Relaxed structures: amorphous B38Y34Si28 oxide

A learned potential made each cell by melting and quenching, and DFT then relaxed it at 0 K.

A cell of the glass, with its volume free (B15O64Si11Y13), relaxed in r2SCAN+rVV10:
103
Lattice="10.9531 0 0 0 10.9531 0 0 0 10.9531" pbc="T T T"
O 9.093 5.53 0.218
Y 8.861 3.184 0.274
Si 10.817 0.258 0.5
O 3.802 1.738 0.505
B 6.155 9.034 0.526
O 1.51 0.527 0.579
Si 1.059 4.434 0.718
O 10.153 1.631 1.045
O 7.358 8.82 1.11
O 5.114 9.744 1.119
O 5.848 6.155 1.311
O 10.25 10.004 1.39
O 2.253 5.214 1.481
O 2.448 8.575 1.454
O 10.818 3.967 1.649
O 6.018 1.974 1.839
Si 4.409 1.822 1.988
O 8.147 3.372 2.38
B 5.72 5.655 2.461
Si 5.014 10.096 2.747
O 4.092 0.472 2.834
O 3.708 3.009 2.829
B 2.528 5.52 2.764
Y 8.622 9.743 2.828
Si 2.85 8.191 2.938
O 8.391 1 3.002
Si 7.232 2.145 2.952
O 3.261 6.626 3.021
Y 10.265 2.435 3.15
O 6.439 10.307 3.411
O 4.206 8.914 3.472
O 5.647 5.133 3.588
O 2.111 4.744 3.822
O 1.738 8.452 4.134
Si 2.847 3.343 4.161
O 1.595 2.268 4.289
O 8.655 7.852 4.258
O 6.538 2.272 4.427
O 10.04 4.372 4.358
O 0.152 0.598 4.799
O 9.012 10.426 5.056
B 9.082 3.878 5.181
B 1.242 1.337 5.288
B 7.956 8.086 5.43
Y 6.789 0.135 5.515
O 9.159 2.504 5.451
O 3.754 3.396 5.478
Y 5.97 4.211 5.545
Y 9.943 6.288 5.5
B 10.115 10.93 5.627
Si 2.031 8.076 5.685
O 6.826 8.807 5.674
O 8.155 4.674 5.757
O 3.195 6.921 5.792
O 0.74 7.376 6.343
O 5.433 6.257 6.437
O 1.81 1.279 6.495
B 4.326 6.992 6.541
O 8.45 7.414 6.581
O 2.583 9.349 6.593
O 4.949 0.798 6.816
B 8.906 2.142 6.789
O 10.328 0.015 6.969
O 7.975 1.229 7.099
O 10.729 4.904 7.274
Y 3.48 2.562 7.521
O 5.579 3.647 7.643
O 4.337 7.958 7.585
O 9.634 2.75 7.768
Y 6.634 7.769 7.795
B 3.303 8.969 7.851
O 6.599 10.064 8.026
B 10.106 4.015 8.075
Si 5.283 0.031 8.198
Y 1.147 10.641 8.211
O 2.671 4.607 8.297
Y 1.244 6.415 8.421
O 10.452 8.912 8.525
O 3.967 10.069 8.608
Y 8.776 10.63 8.67
O 2.239 8.563 8.778
B 9.633 7.985 9.008
Si 5.906 4.309 9.081
O 6.647 5.75 9.12
O 2.427 1.375 9.165
O 10.062 6.681 9.202
O 5.556 1.213 9.314
O 8.318 8.303 9.324
O 9.848 4.266 9.411
B 3.418 5.096 9.352
O 10.593 0.203 9.831
B 6.72 1.788 9.797
O 3.123 6.334 9.827
O 4.469 4.35 9.853
O 6.797 3.204 9.951
B 10.071 5.541 10.149
O 7.847 1.152 10.152
O 5.773 8.352 10.332
O 0.538 5.527 10.554
Y 3.529 8.345 10.602
Si 2.341 1.7 10.751
O 1.695 3.177 10.875
Y 7.467 6.843 10.926

A cell of the glass, with its volume free (B15O64Si11Y13), relaxed in r2SCAN+rVV10:
103
Lattice="10.8535 0 0 0 10.8535 0 0 0 10.8535" pbc="T T T"
Si 9.379 5.769 0.033
Y 4.054 2.771 0.138
O 5.61 5.613 0.111
B 9.167 8.548 0.057
O 0.097 5.439 0.303
O 2.516 6.371 0.503
O 8.918 7.255 0.511
O 8.245 9.554 0.458
O 6.223 3.326 0.821
O 8.424 4.727 0.804
O 1.354 10.825 0.889
O 5.643 9.317 1.213
Y 3.475 10.248 1.192
Si 5.787 4.753 1.47
Si 7.102 9.866 1.532
Y 8.359 2.674 1.553
B 2.483 7.095 1.689
O 3.611 7.908 1.796
O 6.972 0.644 1.921
O 9.912 1.043 1.924
O 4.416 1.408 1.872
O 4.232 4.367 1.99
Si 0.615 0.618 2.163
O 1.582 1.908 2.553
O 6.48 5.42 2.735
O 1.659 7.06 2.73
Si 5.704 1.356 2.827
O 7.669 9.401 3.023
B 3.879 4.533 3.323
O 3.235 10.044 3.321
O 6.488 2.614 3.422
O 0.468 10.5 3.484
O 10.529 4.942 3.585
O 9.136 2.632 3.81
B 5.853 5.936 3.914
O 5.928 7.428 3.898
Y 9.306 0.265 3.978
Si 2.105 2.369 4.022
O 3.155 3.606 3.959
O 4.356 5.674 3.958
O 8.617 7.178 4.011
O 5.192 0.417 4.084
Y 10.729 6.996 4.13
Y 3.649 8.004 4.052
Si 7.401 8.152 4.072
B 3.733 10.818 4.388
Si 10.26 3.657 4.476
O 2.807 1.09 4.784
O 0.838 2.935 4.835
O 6.454 5.305 5.094
O 1.887 7.797 5.324
Y 7.365 3.213 5.424
O 7.224 9.014 5.454
O 3.866 9.934 5.56
O 10.334 8.992 5.673
O 10.475 0.844 5.812
O 7.959 0.865 5.83
O 9.459 3.985 5.874
Y 1.427 10.236 6.02
O 0.415 6.202 6.217
B 1.648 6.753 6.174
Y 5.898 10.809 6.174
O 5.573 2.311 6.399
B 6.675 5.751 6.423
O 6.475 7.059 6.707
B 7.309 8.207 6.775
B 9.519 8.982 6.758
Si 9.27 0.778 6.869
O 2.697 6.203 6.909
O 8.678 7.949 7.063
O 7.053 4.757 7.272
O 3.092 2.62 7.526
O 6.668 9.259 7.642
O 9.451 10.154 7.584
Si 4.654 2.345 7.722
Y 10.456 4.72 7.659
O 1.607 0.766 7.796
B 1.774 2.143 7.751
O 0.805 3.048 7.922
O 8.891 1.924 7.952
O 1.721 8.92 8.026
O 4.904 0.688 8.068
B 2.567 6.331 8.247
O 3.359 7.3 8.859
B 6.217 8.85 8.863
O 5.179 3.164 9.018
O 1.594 5.688 8.981
B 2.561 8.514 8.992
B 4.653 0.059 9.262
O 9.114 5.417 9.301
B 9.123 1.834 9.367
Y 7.068 4.371 9.547
O 6.515 7.732 9.486
O 5.192 9.656 9.45
Y 0.663 10.426 9.622
O 10.145 1.156 9.845
O 8.214 2.528 10.114
O 3.951 0.693 10.21
O 10.242 8.837 10.201
O 2.719 9.094 10.201
Si 1.59 5.241 10.615
O 2.236 3.809 10.719
Y 4.741 7.587 10.717

A cell of the glass, with its volume free (B14O64Si11Y14), relaxed in r2SCAN+rVV10:
103
Lattice="10.7588 0 0 0 10.7588 0 0 0 10.7588" pbc="T T T"
Y 7.903 5.264 0.01
B 0.048 3.678 0.209
O 8.231 0.439 0.271
B 1.566 9.338 0.267
O 2.726 5.95 0.392
O 9.979 6.367 0.633
Y 2.097 1.428 0.824
O 2.647 8.68 0.799
O 6.657 7.375 0.975
O 0.849 10.29 0.965
O 4.945 8.982 1.09
Y 5.615 3.008 1.245
O 3.305 3.287 1.194
O 4.942 5.211 1.282
O 0.538 3.129 1.353
B 7.752 0.469 1.536
Si 3.349 4.916 1.493
B 6.043 8.322 1.687
O 6.559 0.999 1.833
B 3.592 9.127 1.847
O 7.506 4.208 1.889
Si 10.197 6.475 2.224
O 3.334 10.551 2.258
O 8.59 10.701 2.524
O 0.767 7.28 2.634
Y 10.58 9.427 2.669
O 9.928 4.991 2.912
O 9.066 7.521 2.902
O 2.688 5.174 2.972
O 3.652 8.269 2.951
O 6.307 8.762 3.004
O 1.618 1.275 3.183
Si 8.341 4.414 3.227
O 4.927 2.461 3.295
B 2.419 0.076 3.46
Y 1.294 3.488 3.519
Y 5.404 0.276 3.636
O 1.546 9.735 3.927
O 8.496 3.044 4.032
B 8.493 10.746 3.964
O 7.788 5.642 4.139
Y 2.373 7.366 4.245
B 4.578 3.234 4.332
Si 8.616 7.02 4.438
O 3.364 0.358 4.532
O 9.659 10.265 4.476
O 7.409 0.357 4.626
Si 6.04 8.252 4.552
O 5.383 4.263 4.702
O 5.152 6.891 4.667
O 10.598 2.632 4.947
O 3.357 2.964 5.038
O 7.547 8.004 5.115
B 9.328 3.11 5.172
O 9.93 6.86 5.304
O 5.442 9.46 5.383
Y 0.443 0.613 5.589
O 1.388 4.909 5.56
Si 5.251 5.573 5.604
Si 3.592 1.437 5.735
O 5.176 1.377 5.908
O 8.903 3.793 6.249
O 3.821 5.567 6.356
O 2.46 8.143 6.524
O 6.403 5.709 6.694
Y 6.67 0.038 6.838
O 2.448 1.072 6.781
Si 2.426 4.893 6.789
O 9.34 1.077 6.863
Y 10.193 5.514 6.943
O 8.751 9.627 7.51
O 0.319 10.294 7.467
B 2.586 7.37 7.61
O 1.758 6.142 7.748
B 9.737 10.749 7.72
O 0.155 3.55 7.83
O 2.686 3.745 7.911
Si 6.998 6.052 8.14
O 7.47 7.613 8.213
Y 2.37 10.073 8.248
O 6.901 1.748 8.255
Y 8.903 2.752 8.376
O 8.317 5.137 8.443
O 4.905 10.533 8.363
O 10.071 7.258 8.46
Si 8.889 8.36 8.533
Si 1.39 3.251 8.816
O 3.228 7.686 8.764
O 9.521 0.513 9.129
B 6.34 2.201 9.394
O 6.021 5.861 9.397
B 4.539 0.455 9.479
O 1.472 1.823 9.487
O 1.108 8.929 9.817
O 5.234 1.59 10
Y 1.04 6.714 9.974
O 8.854 9.126 10.006
O 3.366 0.164 10.11
O 6.871 3.251 10.095
O 1.024 4.314 10.071
B 8.917 10.506 10.077
O 9.536 3.663 10.504
Y 4.595 7.064 10.579

A cell of the glass, with its volume free (B15O62Si10Y13), relaxed in r2SCAN+rVV10:
100
Lattice="10.6925 0 0 0 10.6925 0 0 0 10.6925" pbc="T T T"
O 0.723 8.736 0.048
B 8.189 5.31 0.247
O 7.438 0.607 0.345
B 6.119 3.841 0.584
O 7.534 4.008 0.6
O 4.884 10.085 0.768
Y 8.746 9.22 0.903
Y 8.894 2.174 1.078
Y 1.313 0.072 1.222
Y 3.416 4.064 1.219
O 8.051 6.334 1.254
O 5.52 2.958 1.436
Y 1.467 7.014 1.579
O 1.279 4.742 1.888
O 9.836 0.041 1.977
O 2.631 2.091 2.033
O 9.893 7.588 1.981
Y 5.753 0.761 2.132
O 3.719 6.106 2.144
B 9.173 6.445 2.057
O 2.408 9.03 2.081
O 10.279 2.816 2.601
O 7.216 9.458 2.608
O 9.529 5.366 2.838
Si 0.098 4.33 2.898
B 4.598 6.727 2.921
O 7.723 1.694 3.032
B 2.079 1.872 3.249
O 5.768 6.119 3.422
O 4.465 8.008 3.42
Si 3.334 9.166 3.384
O 1.342 0.749 3.459
O 4.087 10.59 3.594
O 1.276 6.908 3.718
B 7.615 9.199 3.874
Y 9.799 0.833 3.972
B 7.104 2.074 4.208
O 5.761 1.95 4.324
O 2.414 2.719 4.371
B 6.361 6.754 4.445
O 0.541 4.376 4.471
O 7.184 7.91 4.509
O 2.336 8.842 4.678
O 8.371 9.95 4.682
B 1.547 7.64 4.76
O 7.982 2.43 5.242
B 1.302 3.372 5.204
Y 3.957 1.196 5.35
O 0.303 2.27 5.485
O 6.302 6.351 5.78
O 0.08 10.349 5.879
O 1.164 7.384 6.068
B 7.95 3.384 6.268
O 8.701 4.46 6.302
Y 10.496 5.611 6.325
O 1.724 4.011 6.394
Si 7.255 7.601 6.409
O 4.201 9.684 6.37
Si 0.629 1.057 6.487
O 8.857 7.489 6.565
O 6.804 9.204 6.699
O 2.198 0.847 6.774
Y 2.097 9.223 6.899
O 5.625 0.887 7.005
O 7.034 3.205 7.338
Si 5.479 9.941 7.294
Y 9.163 9.656 7.439
O 10.171 1.218 7.681
O 4.581 3.24 7.705
Si 5.826 2.23 7.897
O 6.696 7.215 8.011
Y 5.86 5.131 8.343
O 3.866 6.082 8.251
Y 2.468 4.222 8.368
O 0.449 9.463 8.431
O 0.163 5.016 8.516
O 7.825 0.188 8.697
O 5.126 9.64 8.828
O 2.133 7.993 8.886
O 1.332 2.353 8.957
Si 10.489 1.869 9.124
O 6.216 1.808 9.407
O 9.56 3.181 9.411
Si 7.55 7.444 9.404
O 8.896 8.276 9.351
B 1.016 8.75 9.434
B 10.039 4.526 9.482
Si 3.195 6.884 9.497
B 7.182 0.81 9.687
O 7.575 5.833 9.703
B 2.436 1.832 9.786
O 2.459 0.565 10.118
O 3.216 2.902 10.062
O 10.312 0.994 10.432
O 5.346 4.599 10.43
O 2.411 5.772 10.354
O 4.208 7.73 10.397
Si 5.178 9.027 10.351
O 6.675 8.335 10.478
O 9.627 5.142 10.632

A cell of the glass, with its volume free (B15O64Si11Y13), relaxed in r2SCAN+rVV10:
103
Lattice="11.0282 0 0 0 11.0282 0 0 0 11.0282" pbc="T T T"
B 9.988 0.263 0.116
B 7.045 2.504 0.108
O 5.615 2.886 0.224
Y 6.402 7.42 0.196
O 7.027 9.469 0.199
O 10.675 1.379 0.386
Y 10.148 6.38 0.394
O 3.065 8.75 0.584
O 2.829 2.365 0.736
O 1.242 5.692 0.847
Si 7.307 10.9 0.801
O 8.976 11.02 1.101
Si 4.358 2.659 1.184
O 7.844 2.872 1.248
O 5.691 5.655 1.455
O 8.218 7.167 1.567
B 4.497 5.319 1.937
O 4.121 4.012 2.141
O 10.198 8.162 2.123
O 6.66 0.335 2.202
O 0.502 3.054 2.152
Y 7.616 4.912 2.21
O 9.879 5.072 2.234
Si 1.941 6.087 2.23
O 3.551 6.307 2.244
O 4.481 1.44 2.273
B 8.816 8.113 2.307
O 5.646 8.278 2.338
Y 9.493 1.867 2.402
Y 3.527 8.917 2.658
O 1.54 7.609 2.808
O 1.933 10.562 2.79
Y 2.245 1.768 3.05
B 5.563 0.783 3.054
Si 0.001 4.304 3.103
O 8.167 8.846 3.246
O 1.391 5.119 3.41
B 0.755 10.601 3.44
Si 0.107 8.023 3.464
O 0.084 0.747 3.575
Si 6.682 8.168 3.553
O 4.849 10.643 3.638
O 6.991 6.568 3.858
O 5.944 1.678 4.12
O 7.684 3.764 4.097
O 0.153 9.509 4.093
O 8.535 1.309 4.396
O 10.388 3.662 4.396
O 10.415 6.945 4.421
Si 7.264 2.307 4.75
O 6.156 8.808 4.946
O 3.488 9.121 5.047
B 6.65 6.099 5.15
Si 4.915 9.874 5.085
O 2.509 1.474 5.157
O 5.433 5.699 5.484
Y 9.975 0.196 5.647
B 0.108 6.678 5.636
O 1.264 7.312 5.767
Y 9.044 4.247 6.042
B 2.186 0.58 6.097
O 7.653 6.172 6.113
O 1.013 10.898 6.199
O 7.292 2.673 6.351
O 5.285 10.806 6.354
O 10.459 5.945 6.563
O 8.784 9.36 6.661
O 10.39 2.466 6.808
Y 2.108 8.861 6.914
O 3.068 0.105 7.103
B 4.418 0.441 7.238
O 8.719 0.552 7.437
O 4.072 7.566 7.459
B 8.263 10.304 7.48
Y 5.756 5.978 7.593
Y 9.066 7.337 7.631
B 0.081 2.306 7.841
O 0.11 8.813 8.097
O 4.868 1.26 8.158
Y 6.923 1.619 8.328
O 8.367 5.065 8.257
O 4.888 4.137 8.4
O 7.198 10.181 8.372
O 6.974 7.798 8.516
B 6.469 9.06 8.691
O 0.775 2.143 8.861
B 3.778 4.098 9.015
Si 4.167 7.984 9.01
O 5.194 9.266 9.156
O 2.655 8.559 9.298
O 2.668 4.137 9.588
Si 10.7 8.976 9.63
Si 8.529 4.51 9.772
O 4.765 6.754 9.843
O 9.567 7.805 9.812
O 7.629 3.138 9.858
O 10.162 10.444 10.081
O 10.114 4.413 10.221
B 2.191 8.649 10.629
O 7.081 1.07 10.719
Y 1 3.205 10.831
O 0.812 8.57 10.76
O 7.935 5.57 10.851

A cell of the glass, with its volume free (B15O64Si11Y13), relaxed in r2SCAN+rVV10:
103
Lattice="10.9151 0 0 0 10.9151 0 0 0 10.9151" pbc="T T T"
O 4.125 4.814 0.429
O 0.602 5.617 0.387
O 3.986 7.43 0.353
O 7.392 8.969 0.462
O 4.84 2.48 0.605
Si 7.998 5.317 0.586
O 1.535 10.777 0.609
B 0.177 10.699 0.675
B 3.956 3.474 0.798
O 7.662 1.05 0.888
Si 8.464 2.487 0.945
O 7.521 3.792 0.889
O 6.894 6.316 1.1
B 1.19 7.865 1.114
Y 3.539 0.854 1.157
B 10.549 6.248 1.214
O 2.771 3.117 1.445
Y 0.619 3.468 1.452
O 9.438 5.504 1.452
B 3.598 7.72 1.631
O 10.886 7.488 1.657
O 5.338 10.699 1.757
O 2.268 7.998 1.934
O 10.415 10.834 1.885
Si 6.664 0.589 2.104
O 9.432 2.609 2.252
Y 6.713 7.969 2.334
O 4.471 7.681 2.66
O 1.185 1.659 2.882
O 6.581 1.889 3.062
O 7.475 10.317 3.058
O 0.988 4.667 3.188
Si 0.219 0.353 3.275
O 8.637 7.702 3.302
O 3.465 1.475 3.485
B 2.299 2.107 3.643
O 1.229 10.108 3.759
Y 8.531 2.291 4.248
B 1.651 4.439 4.311
B 7.479 10.351 4.428
O 10.217 0.834 4.508
O 2.033 3.054 4.639
Y 3.713 6.921 4.643
O 5.977 6.817 4.717
Y 5.18 1.742 4.85
Si 8.813 8.008 4.821
B 2.08 9.842 4.787
O 2.71 8.696 4.97
O 7.194 0.527 5.159
O 2.137 5.407 5.162
O 7.699 9.223 5.206
O 9.914 3.454 5.511
O 10.201 8.516 5.501
O 6.876 3.126 5.594
B 6.784 6.552 5.739
O 8.18 6.764 5.736
O 2.35 10.874 5.744
O 4.773 10.665 5.892
Y 0.62 1.764 6.442
B 3.548 10.552 6.443
B 9.604 4.319 6.487
O 4.193 2.447 6.615
O 10.291 5.412 6.918
O 3.79 6.808 6.917
O 6.395 6.154 7.028
Si 10.442 9.062 7.062
Si 7.278 3.002 7.161
Y 6.684 10.306 7.179
O 8.441 4.181 7.346
Y 1.608 6.089 7.327
O 10.605 10.671 7.338
O 7.723 1.484 7.53
O 0.903 8.404 7.623
O 1.504 3.83 7.749
Si 5.143 6.997 7.782
O 9.052 8.638 7.821
O 3.421 10.184 7.781
O 5.782 8.469 7.876
O 10.237 2.402 7.96
Si 4.731 2.469 8.115
Y 8.607 6.556 8.068
O 6.09 3.35 8.221
O 1.777 1.26 8.403
O 5.087 0.856 8.497
B 4.095 10.86 8.834
Si 2.026 2.791 8.902
Y 9.322 0.84 9.009
O 0.162 6.286 9.084
O 3.619 3.009 9.154
Y 10.344 4.118 9.208
O 5.005 6.236 9.207
Y 1.536 9.985 9.28
O 7.452 10.41 9.329
O 2.431 6.041 9.623
O 8.484 5.456 9.944
O 3.645 10.592 10.048
B 1.096 6.483 10.119
O 1.151 3.119 10.215
Si 3.911 6.066 10.384
B 7.403 9.69 10.372
O 10.458 10.469 10.393
O 9.44 2.517 10.562
O 1.267 7.9 10.638
